Relaxed point defects in TmTe2Ag (P3m1)

Each is one defect in a periodic cell, named by the atoms that it adds and removes. Nearby atoms may have rearranged, and its site needn't be the most stable one. Unless it was free, the lattice is the bulk crystal's, which may come from another functional.

One Te vacancy (Ag18Te35Tm18), relaxed in r2SCAN+rVV10:
71
Lattice="-13.1863 0 0 6.5931 -11.4197 0 -19.7794 11.4197 14.6189" pbc="T T T"
Tm -6.596 -3.808 0.026
Tm -2.195 -3.808 0.026
Tm -4.395 0.003 0.026
Tm -8.741 -7.642 0.121
Tm -0.05 -7.642 0.121
Tm -10.989 -3.749 0.121
Tm -4.395 -7.66 0.175
Tm -13.146 0.023 0.175
Tm -8.831 0.023 0.175
Te 2.198 -8.899 1.665
Te -8.776 -5.067 1.665
Te -0.015 -5.067 1.665
Te -4.395 -5.049 1.652
Te -6.57 -1.282 1.652
Te -2.221 -1.282 1.652
Te -6.574 -8.893 1.846
Te -2.217 -8.893 1.846
Te -10.989 -1.247 1.846
Ag -4.395 -5.122 4.39
Ag -13.232 -5.049 4.403
Ag -8.745 -5.049 4.403
Ag -15.343 -1.245 4.39
Ag -6.634 -1.245 4.39
Ag -17.582 2.485 4.403
Ag -10.989 -0.336 4.773
Ag -12.378 2.071 4.773
Ag -9.599 2.071 4.773
Te -6.597 -6.494 5.488
Te -2.193 -6.494 5.488
Te -13.055 -2.467 5.488
Te -8.922 -2.467 5.488
Te -4.395 -2.538 5.482
Te -15.257 1.347 5.488
Te -6.72 1.347 5.488
Te -10.989 -6.344 5.581
Tm -15.35 -3.826 7.194
Tm -6.627 -3.826 7.194
Tm -17.582 0.039 7.194
Tm -13.273 -0.05 7.324
Tm -8.704 -0.05 7.324
Tm -10.989 3.906 7.324
Tm -10.989 -3.819 7.373
Tm -19.768 3.813 7.373
Tm -15.395 3.813 7.373
Te -19.718 -1.304 8.872
Te -15.446 -1.304 8.872
Te -10.989 -1.204 8.882
Te -22.033 2.505 8.882
Te -13.13 2.505 8.882
Te -24.175 6.415 8.872
Te -17.582 2.489 8.951
Te -19.821 6.368 8.951
Te -15.342 6.368 8.951
Ag -19.796 -1.259 11.622
Ag -15.368 -1.259 11.622
Ag -10.989 -1.23 11.617
Ag -22.011 2.518 11.617
Ag -13.153 2.518 11.617
Ag -24.175 6.325 11.622
Ag -17.582 2.532 11.718
Ag -19.784 6.347 11.718
Ag -15.379 6.347 11.718
Te -19.822 1.267 12.918
Te -15.341 1.267 12.918
Te -26.35 5.039 12.918
Te -22 5.039 12.918
Te -28.59 8.92 12.918
Te -24.175 8.882 12.852
Te -19.759 8.92 12.918
Te -24.175 1.269 12.957
Te -17.582 5.075 12.971
